Relaxed structures from a DFT study of the ligand transfer F* + Zn(C2H5)2 → C2H5* + ZnF(C2H5), which hands C2H5 to a top Ga atom (originally bonded to 3 F and 2 O) on fluorinated β-Ga2O3(010), with 11.6 F per nm²

They can include metastable forms and reference structures, such as a clean host or a free molecule. Learned potentials proposed many of the starting structures, and made any amorphous part.

A slab (C4F32Ga48H10O56Zn), relaxed in r2SCAN+rVV10 with the first 48 atoms held:
151
Lattice="11.595 0 0 -2.9132 11.8541 0 0 0 27.5" pbc="T T F"
F 0.421 1.846 6.002
F 6.207 1.847 6.006
F 2.45 10.017 6.001
F 8.243 10.016 6
F 1.438 5.93 6.186
F 7.235 5.929 6.186
F 4.337 5.929 6.371
F 10.134 5.93 6.371
Ga 0.072 5.023 7.224
Ga 5.868 5.022 7.224
Ga 2.802 6.839 7.224
Ga 8.6 6.838 7.224
F 1.545 0.019 7.572
F 7.342 0.02 7.572
Ga 1.18 1.976 7.566
Ga 6.975 1.976 7.567
O 1.456 3.825 7.609
F 4.438 3.794 7.647
O 7.253 3.825 7.608
F 10.237 3.793 7.646
O 1.418 8.035 7.608
O 7.216 8.034 7.609
F -1.565 8.067 7.646
F 4.232 8.066 7.645
Ga 1.692 9.885 7.566
Ga 7.489 9.884 7.566
F 1.327 11.842 7.574
F 7.126 11.844 7.573
O 0.003 5.939 8.832
O 2.871 5.923 8.832
O 5.801 5.938 8.832
O 8.669 5.922 8.832
O 2.711 2.022 8.922
O 8.508 2.022 8.923
Ga 2.882 4.02 8.894
Ga 8.68 4.019 8.893
Ga -0.009 7.841 8.893
Ga 5.79 7.84 8.894
O 0.161 9.838 8.921
O 5.959 9.839 8.92
Ga 4.268 1.071 9.055
Ga 10.066 1.071 9.054
O 0.104 1.823 9.086
O 5.9 1.823 9.087
O 2.77 10.037 9.085
O 8.567 10.038 9.085
Ga -1.396 10.79 9.053
Ga 4.402 10.79 9.053
Ga 5.763 4.847 10.318
Ga -0.034 4.852 10.323
Ga 2.91 7.01 10.325
Ga 8.705 7.01 10.323
O 4.157 3.968 10.373
O 9.958 3.968 10.374
O -1.284 7.888 10.374
O 4.515 7.892 10.373
O 1.537 3.848 10.473
O 7.337 3.846 10.472
O 1.335 8.012 10.471
O 7.134 8.014 10.469
O 4.263 0.062 10.589
O 10.062 0.062 10.589
Ga 1.338 1.856 10.565
Ga 7.14 1.856 10.562
Ga 1.531 10.003 10.56
Ga 7.331 10.004 10.563
O -1.392 11.798 10.589
O 4.405 11.798 10.588
Ga 2.983 4.079 11.888
Ga 8.789 4.075 11.891
O 0.068 5.87 11.866
O 5.862 5.868 11.859
O 2.814 5.993 11.87
O 8.608 5.986 11.864
Ga -0.113 7.783 11.893
Ga 5.689 7.785 11.894
O 2.786 2.083 11.99
O 8.589 2.084 11.988
O 0.08 9.777 11.986
O 5.882 9.783 11.986
Ga 4.361 1.085 12.13
Ga 10.158 1.076 12.135
O 0.169 1.954 12.085
O 5.97 1.958 12.082
O 2.698 9.901 12.078
O 8.499 9.902 12.082
Ga -1.492 10.781 12.134
Ga 4.305 10.776 12.13
O 4.229 4.083 13.355
O 10.022 4.11 13.372
Ga 0.059 4.864 13.402
Ga 5.853 4.851 13.383
Ga 2.831 7.025 13.398
Ga 8.615 7.005 13.395
O -1.345 7.747 13.367
O 4.461 7.769 13.362
O 1.609 3.901 13.535
O 7.408 3.905 13.539
O 7.054 7.949 13.511
O 1.259 7.951 13.536
O 1.461 0.011 13.632
O 4.317 -0.001 13.623
O 7.259 0.009 13.625
Ga 1.446 1.912 13.568
Ga 7.245 1.911 13.563
Ga 1.416 9.949 13.558
Ga 7.215 9.939 13.563
O 7.204 11.842 13.628
F -0.112 2.132 14.818
F 5.684 2.136 14.817
F 2.779 5.888 14.837
F 2.963 9.744 14.791
F 8.77 9.717 14.807
O 2.871 2.117 14.876
O 8.67 2.107 14.852
Ga 3.152 3.958 14.873
Ga 8.94 3.957 14.887
F 0.073 5.947 14.884
F 5.809 5.934 14.864
F 8.556 5.907 14.864
Ga -0.269 7.897 14.895
Ga 5.53 7.898 14.915
O -0.002 9.747 14.855
O 5.796 9.743 14.875
Ga 4.254 0.905 15.233
Ga 10.051 0.905 15.234
Ga -1.393 10.937 15.234
Ga 4.403 10.942 15.229
F 5.786 0.002 16.092
F 8.669 11.847 16.09
H 7.027 7.551 16.178
F 4.343 7.798 16.24
F 8.68 0.002 16.273
F -0.026 11.852 16.271
F 3.937 4.166 16.436
F -1.158 7.791 16.398
F 9.692 4.11 16.454
H 1.811 7.311 16.918
H 1.494 5.586 17.095
H 6.833 5.265 17.226
C 7.194 7.393 17.276
H 8.286 7.356 17.306
C 1.617 6.517 17.654
C 6.512 6.136 17.808
H 6.859 8.311 17.763
Zn 4.564 6.211 17.983
H 0.652 6.735 18.12
C 2.756 6.416 18.669
H 6.912 5.965 18.814
H 2.768 7.317 19.295
H 2.552 5.589 19.358

A slab (C4F32Ga48H10O56Zn), relaxed in r2SCAN+rVV10 with the first 48 atoms held:
151
Lattice="11.595 0 0 -2.9132 11.8541 0 0 0 27.5" pbc="T T F"
F 0.421 1.846 6.002
F 6.207 1.847 6.006
F 2.45 10.017 6.001
F 8.243 10.016 6
F 1.438 5.93 6.186
F 7.235 5.929 6.186
F 4.337 5.929 6.371
F 10.134 5.93 6.371
Ga 0.072 5.023 7.224
Ga 5.868 5.022 7.224
Ga 2.802 6.839 7.224
Ga 8.6 6.838 7.224
F 1.545 0.019 7.572
F 7.342 0.02 7.572
Ga 1.18 1.976 7.566
Ga 6.975 1.976 7.567
O 1.456 3.825 7.609
F 4.438 3.794 7.647
O 7.253 3.825 7.608
F 10.237 3.793 7.646
O 1.418 8.035 7.608
O 7.216 8.034 7.609
F -1.565 8.067 7.646
F 4.232 8.066 7.645
Ga 1.692 9.885 7.566
Ga 7.489 9.884 7.566
F 1.327 11.842 7.574
F 7.126 11.844 7.573
O 0.003 5.939 8.832
O 2.871 5.923 8.832
O 5.801 5.938 8.832
O 8.669 5.922 8.832
O 2.711 2.022 8.922
O 8.508 2.022 8.923
Ga 2.882 4.02 8.894
Ga 8.68 4.019 8.893
Ga -0.009 7.841 8.893
Ga 5.79 7.84 8.894
O 0.161 9.838 8.921
O 5.959 9.839 8.92
Ga 4.268 1.071 9.055
Ga 10.066 1.071 9.054
O 0.104 1.823 9.086
O 5.9 1.823 9.087
O 2.77 10.037 9.085
O 8.567 10.038 9.085
Ga -1.396 10.79 9.053
Ga 4.402 10.79 9.053
Ga -0.034 4.845 10.317
Ga 5.76 4.856 10.335
Ga 2.907 7.008 10.326
Ga 8.705 7.011 10.32
O 4.153 3.977 10.379
O 9.955 3.968 10.373
O -1.288 7.896 10.367
O 4.515 7.885 10.376
O 1.539 3.847 10.471
O 7.335 3.85 10.471
O 1.334 8.014 10.47
O 7.133 8.012 10.471
O 4.266 0.06 10.589
O 10.061 0.063 10.589
Ga 1.343 1.86 10.563
Ga 7.139 1.858 10.559
Ga 1.533 10.004 10.56
Ga 7.331 10.004 10.562
O -1.388 11.801 10.587
O 4.407 11.798 10.587
Ga 2.985 4.079 11.907
Ga 8.778 4.08 11.887
O 0.06 5.875 11.855
O 5.862 5.863 11.887
O 2.799 5.996 11.873
O 8.605 5.99 11.861
Ga -0.117 7.786 11.881
Ga 5.688 7.776 11.893
O 2.794 2.079 11.991
O 8.591 2.085 11.985
O 0.084 9.778 11.988
O 5.882 9.776 11.984
Ga 4.368 1.08 12.132
Ga 10.166 1.085 12.129
O 0.175 1.963 12.083
O 5.973 1.955 12.076
O 2.703 9.896 12.078
O 8.503 9.913 12.078
Ga -1.485 10.788 12.133
Ga 4.309 10.774 12.127
O -1.356 7.761 13.343
O 4.199 4.116 13.378
O 10.021 4.112 13.362
Ga 5.835 4.844 13.434
Ga 0.062 4.851 13.377
Ga 2.816 6.995 13.411
Ga 8.609 7.004 13.393
O 4.442 7.757 13.367
O 1.618 3.911 13.515
O 7.407 3.905 13.539
O 1.259 7.95 13.546
O 7.062 7.97 13.521
O 1.468 0.027 13.626
O 7.271 0.004 13.621
O 10.129 0 13.626
Ga 1.465 1.932 13.563
Ga 7.259 1.907 13.553
Ga 1.426 9.94 13.557
Ga 7.224 9.953 13.556
O 1.41 11.839 13.623
F -0.099 2.149 14.818
F 5.723 2.08 14.781
F 2.989 9.722 14.804
F 8.778 9.743 14.807
O 2.888 2.108 14.881
O 8.683 2.113 14.852
Ga 8.937 3.963 14.874
F 2.826 5.925 14.918
F 8.587 5.912 14.864
F 0.092 5.958 14.859
F 5.95 5.996 14.861
Ga -0.3 7.92 14.875
Ga 5.527 7.909 14.876
O -0.011 9.755 14.854
O 5.806 9.751 14.863
Ga 3.176 3.946 14.973
Ga 4.275 0.901 15.228
Ga 10.065 0.918 15.228
Ga 4.418 10.95 15.23
Ga -1.387 10.963 15.228
H 1.36 4.236 16.032
F 0.001 0.016 16.097
F 4.516 4.069 16.132
F 2.881 11.836 16.103
F 8.696 0.009 16.271
F -1.276 7.705 16.316
F -0.013 11.851 16.28
F 9.696 4.127 16.445
F 4.727 7.742 16.428
H 1.562 8.625 16.673
C 1.645 4.302 17.105
H 2.727 4.185 17.241
Zn 1.392 6.209 17.408
H 1.202 2.199 17.506
C 1.397 8.128 17.641
H -0.168 3.294 17.748
C 0.911 3.194 17.858
H 0.402 8.437 17.967
H 3.475 8.328 18.302
C 2.474 8.621 18.618
H 2.457 9.713 18.702
H 1.147 3.243 18.922
H 2.312 8.223 19.622

A slab (C4F32Ga48H10O56Zn), relaxed in r2SCAN+rVV10 with the first 48 atoms held:
151
Lattice="11.595 0 0 -2.9132 11.8541 0 0 0 27.5" pbc="T T F"
F 0.421 1.846 6.002
F 6.207 1.847 6.006
F 2.45 10.017 6.001
F 8.243 10.016 6
F 1.438 5.93 6.186
F 7.235 5.929 6.186
F 4.337 5.929 6.371
F 10.134 5.93 6.371
Ga 0.072 5.023 7.224
Ga 5.868 5.022 7.224
Ga 2.802 6.839 7.224
Ga 8.6 6.838 7.224
F 1.545 0.019 7.572
F 7.342 0.02 7.572
Ga 1.18 1.976 7.566
Ga 6.975 1.976 7.567
O 1.456 3.825 7.609
F 4.438 3.794 7.647
O 7.253 3.825 7.608
F 10.237 3.793 7.646
O 1.418 8.035 7.608
O 7.216 8.034 7.609
F -1.565 8.067 7.646
F 4.232 8.066 7.645
Ga 1.692 9.885 7.566
Ga 7.489 9.884 7.566
F 1.327 11.842 7.574
F 7.126 11.844 7.573
O 0.003 5.939 8.832
O 2.871 5.923 8.832
O 5.801 5.938 8.832
O 8.669 5.922 8.832
O 2.711 2.022 8.922
O 8.508 2.022 8.923
Ga 2.882 4.02 8.894
Ga 8.68 4.019 8.893
Ga -0.009 7.841 8.893
Ga 5.79 7.84 8.894
O 0.161 9.838 8.921
O 5.959 9.839 8.92
Ga 4.268 1.071 9.055
Ga 10.066 1.071 9.054
O 0.104 1.823 9.086
O 5.9 1.823 9.087
O 2.77 10.037 9.085
O 8.567 10.038 9.085
Ga -1.396 10.79 9.053
Ga 4.402 10.79 9.053
Ga -0.036 4.841 10.317
Ga 5.76 4.844 10.316
Ga 2.926 7.016 10.317
Ga 8.707 7.015 10.317
O 4.156 3.965 10.375
O 9.95 3.961 10.387
O -1.277 7.885 10.376
O 4.522 7.912 10.373
O 1.532 3.839 10.465
O 7.34 3.846 10.471
O 1.339 7.995 10.458
O 7.148 8.036 10.474
O 4.268 0.051 10.577
O 10.059 0.098 10.631
Ga 1.33 1.849 10.569
Ga 7.142 1.858 10.55
Ga 1.526 9.996 10.55
Ga 7.328 10.037 10.576
O -1.383 11.796 10.586
O 4.408 11.808 10.577
O 5.863 5.901 11.829
O 2.813 5.982 11.845
Ga 2.969 4.069 11.888
Ga 8.775 4.085 11.894
O 0.034 5.824 11.88
O 8.622 6.002 11.869
Ga -0.08 7.753 11.881
Ga 5.709 7.823 11.893
O 2.79 2.08 11.976
O 8.589 2.082 12.043
O 0.098 9.763 11.969
O 5.889 9.812 11.996
Ga 4.353 1.072 12.114
O 0.175 1.944 12.102
O 5.958 1.96 12.053
O 2.718 9.871 12.054
O 8.475 9.984 12.105
Ga -1.468 10.775 12.132
Ga 4.306 10.779 12.11
Ga 10.167 1.063 12.24
O -1.308 7.764 13.345
O 4.209 4.136 13.37
Ga 0.027 4.792 13.403
Ga 5.814 4.925 13.367
Ga 2.841 6.977 13.385
Ga 8.627 7.097 13.354
O 4.472 7.728 13.371
Ga 7.221 1.888 13.514
O 1.621 3.908 13.51
O 7.359 3.945 13.461
O 9.963 4.069 13.464
O 1.273 7.903 13.487
O 7.049 7.982 13.501
Ga 1.45 9.928 13.523
Ga 1.461 1.872 13.575
Ga 7.254 10.043 13.64
O -1.386 11.825 13.633
O 1.429 11.834 13.589
O 4.333 11.848 13.608
O 10.118 0.114 13.849
F 8.821 9.634 14.709
O 2.89 2.11 14.834
F -0.012 2.184 14.8
F 5.685 2.158 14.762
Ga 8.699 4.075 14.839
F 8.676 6.026 14.844
F 2.995 9.639 14.773
Ga 3.118 3.959 14.877
F 0.071 5.878 14.886
F 2.771 5.925 14.88
F 5.95 5.948 14.877
Ga -0.22 7.848 14.861
Ga 5.564 7.921 14.877
O 0.111 9.683 14.854
O 5.824 9.77 14.875
O 8.462 2.162 15.023
Ga 4.25 0.899 15.209
Ga -1.237 10.856 15.232
Ga 4.355 10.887 15.205
Ga 10.101 1.061 15.539
F 2.768 11.807 16.006
F -2.477 11.552 16.263
F 0.137 11.818 16.278
F -0.949 7.718 16.442
F 4.808 7.745 16.44
F 3.792 4.137 16.477
F 5.252 11.835 16.465
F 8.302 4.23 16.567
Zn 7.328 2.175 16.718
H -0.135 1.792 17.444
C 10.473 1.328 17.465
H 4.945 2.241 17.535
H 10.615 0.312 17.824
C 5.919 2.255 18.041
H 9.363 3.111 18.128
H 5.861 4.408 18.346
C 9.539 2.072 18.402
H 8.581 1.558 18.532
H 5.98 1.333 18.626
C 6.001 3.495 18.927
H 9.984 2.086 19.402
H 6.967 3.569 19.432
H 5.227 3.476 19.7

A slab (C2F31Ga48H5O56), relaxed in r2SCAN+rVV10 with the first 48 atoms held:
142
Lattice="11.595 0 0 -2.9132 11.8541 0 0 0 27.5" pbc="T T F"
F 0.421 1.846 6.002
F 6.207 1.847 6.006
F 2.45 10.017 6.001
F 8.243 10.016 6
F 1.438 5.93 6.186
F 7.235 5.929 6.186
F 4.337 5.929 6.371
F 10.134 5.93 6.371
Ga 0.072 5.023 7.224
Ga 5.868 5.022 7.224
Ga 2.802 6.839 7.224
Ga 8.6 6.838 7.224
F 1.545 0.019 7.572
F 7.342 0.02 7.572
Ga 1.18 1.976 7.566
Ga 6.975 1.976 7.567
O 1.456 3.825 7.609
F 4.438 3.794 7.647
O 7.253 3.825 7.608
F 10.237 3.793 7.646
O 1.418 8.035 7.608
O 7.216 8.034 7.609
F -1.565 8.067 7.646
F 4.232 8.066 7.645
Ga 1.692 9.885 7.566
Ga 7.489 9.884 7.566
F 1.327 11.842 7.574
F 7.126 11.844 7.573
O 0.003 5.939 8.832
O 2.871 5.923 8.832
O 5.801 5.938 8.832
O 8.669 5.922 8.832
O 2.711 2.022 8.922
O 8.508 2.022 8.923
Ga 2.882 4.02 8.894
Ga 8.68 4.019 8.893
Ga -0.009 7.841 8.893
Ga 5.79 7.84 8.894
O 0.161 9.838 8.921
O 5.959 9.839 8.92
Ga 4.268 1.071 9.055
Ga 10.066 1.071 9.054
O 0.104 1.823 9.086
O 5.9 1.823 9.087
O 2.77 10.037 9.085
O 8.567 10.038 9.085
Ga -1.396 10.79 9.053
Ga 4.402 10.79 9.053
Ga -0.042 4.844 10.308
Ga 5.776 4.842 10.309
Ga 2.906 7.02 10.324
Ga 8.72 7.018 10.318
O 1.539 3.846 10.45
O 4.166 3.965 10.353
O 9.956 3.962 10.37
O -1.28 7.917 10.372
O 4.516 7.889 10.383
O 7.335 3.836 10.463
O 1.351 8.041 10.479
O 7.134 8.004 10.465
O 10.066 0.045 10.578
O 4.258 0.096 10.635
Ga 1.346 1.846 10.556
Ga 7.132 1.839 10.57
Ga 1.536 10.04 10.585
Ga 7.33 9.992 10.559
O -1.391 11.797 10.584
O 4.417 11.783 10.595
Ga 2.975 4.079 11.82
O 0.071 5.914 11.81
O 8.622 5.985 11.846
Ga 8.772 4.061 11.886
O 5.862 5.849 11.857
O 2.823 5.999 11.878
Ga -0.094 7.828 11.891
Ga 5.702 7.762 11.891
O 2.789 2.086 12.022
O 8.592 2.069 11.971
O 0.094 9.796 12.012
O 5.887 9.752 11.997
Ga 10.152 1.065 12.117
O 5.98 1.928 12.09
O 0.159 1.956 12.054
O 8.515 9.869 12.071
O 2.675 9.986 12.127
Ga -1.487 10.776 12.124
Ga 4.326 10.784 12.158
Ga 4.368 1.067 12.251
O 4.227 4.101 13.326
Ga 0.013 4.945 13.348
O 1.56 3.966 13.383
O 10.028 4.126 13.35
Ga 5.889 4.809 13.371
Ga 2.83 7.017 13.415
Ga 8.64 6.966 13.394
O -1.313 7.695 13.383
O 4.479 7.698 13.393
Ga 1.399 1.902 13.538
O 7.465 3.918 13.482
O 7.075 7.902 13.519
O 1.463 0.015 13.606
Ga 7.256 1.875 13.584
O 1.284 7.941 13.559
Ga 7.247 9.929 13.551
O 7.246 11.833 13.601
Ga 1.468 10.056 13.668
O 4.415 11.826 13.664
O 4.314 0.127 13.864
Ga 2.97 3.993 14.64
F 5.799 2.246 14.735
O 8.706 2.103 14.83
F -0.107 2.179 14.774
F 3.017 9.671 14.754
F 8.797 9.678 14.792
O 0.006 9.752 14.85
Ga 8.966 3.94 14.875
F 0.181 5.918 14.883
F 5.88 5.852 14.881
F 8.589 5.905 14.889
Ga 5.593 7.848 14.885
Ga -0.224 7.908 14.888
O 5.883 9.685 14.873
O 2.711 2.258 14.962
F 2.887 5.821 14.979
Ga 10.096 0.913 15.211
Ga -1.413 10.932 15.213
Ga 4.553 10.892 15.289
Ga 4.193 1.092 15.57
F 11.576 0.007 16.042
F 2.614 -0.001 16.321
F 6.001 11.822 16.283
F 9.726 4.098 16.438
F 4.836 7.651 16.447
F 3.352 11.562 16.39
F -0.939 7.706 16.464
C 4.702 1.834 17.313
H 5.786 1.928 17.292
H 4.288 2.853 17.312
H 4.633 0.055 18.544
C 4.226 1.066 18.537
H 3.14 0.992 18.58
H 4.564 1.567 19.449
